Relaxed crystal structures

Pt2MnAl (I4/mmm), relaxed in r2SCAN:
{"group": "I4/mmm", "cell": {"a": 4.025, "c": 7.163}, "sites": [["Mn", "2a", 0, 0, 0], ["Al", "2b", 0, 0, 0.5], ["Pt", "4d", 0, 0.5, 0.25]]}

MnPt2Cu (P4/mmm), relaxed in r2SCAN:
{"group": "P4/mmm", "cell": {"a": 3.932, "c": 3.646}, "sites": [["Mn", "1a", 0, 0, 0], ["Cu", "1c", 0.5, 0.5, 0], ["Pt", "2e", 0, 0.5, 0.5]]}

CrMnPt2 (P4/mmm), relaxed in r2SCAN:
{"group": "P4/mmm", "cell": {"a": 3.923, "c": 3.764}, "sites": [["Mn", "1a", 0, 0, 0], ["Cr", "1c", 0.5, 0.5, 0], ["Pt", "2e", 0, 0.5, 0.5]]}

Pt2MnAl (P4/mmm), relaxed in r2SCAN:
{"group": "P4/mmm", "cell": {"a": 4.019, "c": 3.591}, "sites": [["Mn", "1a", 0, 0, 0], ["Al", "1c", 0.5, 0.5, 0], ["Pt", "2e", 0, 0.5, 0.5]]}

MnPt4Al3 (I4/mmm), relaxed in r2SCAN:
{"group": "I4/mmm", "cell": {"a": 5.695, "c": 7.133}, "sites": [["Mn", "2a", 0, 0, 0], ["Al", "2b", 0, 0, 0.5], ["Al", "4c", 0, 0.5, 0], ["Pt", "8f", 0.25, 0.25, 0.25]]}

Mn3Pt4Al (I4/mmm), relaxed in r2SCAN:
{"group": "I4/mmm", "cell": {"a": 5.728, "c": 7.147}, "sites": [["Al", "2a", 0, 0, 0], ["Mn", "2b", 0, 0, 0.5], ["Mn", "4c", 0, 0.5, 0], ["Pt", "8f", 0.25, 0.25, 0.25]]}

Mn3Pt4Ga (I4/mmm), relaxed in r2SCAN:
{"group": "I4/mmm", "cell": {"a": 5.704, "c": 7.241}, "sites": [["Ga", "2a", 0, 0, 0], ["Mn", "2b", 0, 0, 0.5], ["Mn", "4c", 0, 0.5, 0], ["Pt", "8f", 0.25, 0.25, 0.25]]}

Mn3Pt4Al (P4/mmm), relaxed in r2SCAN:
{"group": "P4/mmm", "cell": {"a": 2.839, "c": 14.5}, "sites": [["Al", "1a", 0, 0, 0], ["Mn", "1b", 0, 0, 0.5], ["Mn", "2g", 0, 0, 0.2484], ["Pt", "2h", 0.5, 0.5, 0.1168], ["Pt", "2h", 0.5, 0.5, 0.3739]]}

Mn3Pt4Al (P4/mmm), relaxed in r2SCAN:
{"group": "P4/mmm", "cell": {"a": 5.738, "c": 3.564}, "sites": [["Al", "1a", 0, 0, 0], ["Mn", "1c", 0.5, 0.5, 0], ["Mn", "2f", 0, 0.5, 0], ["Pt", "4k", 0.2475, 0.2475, 0.5]]}
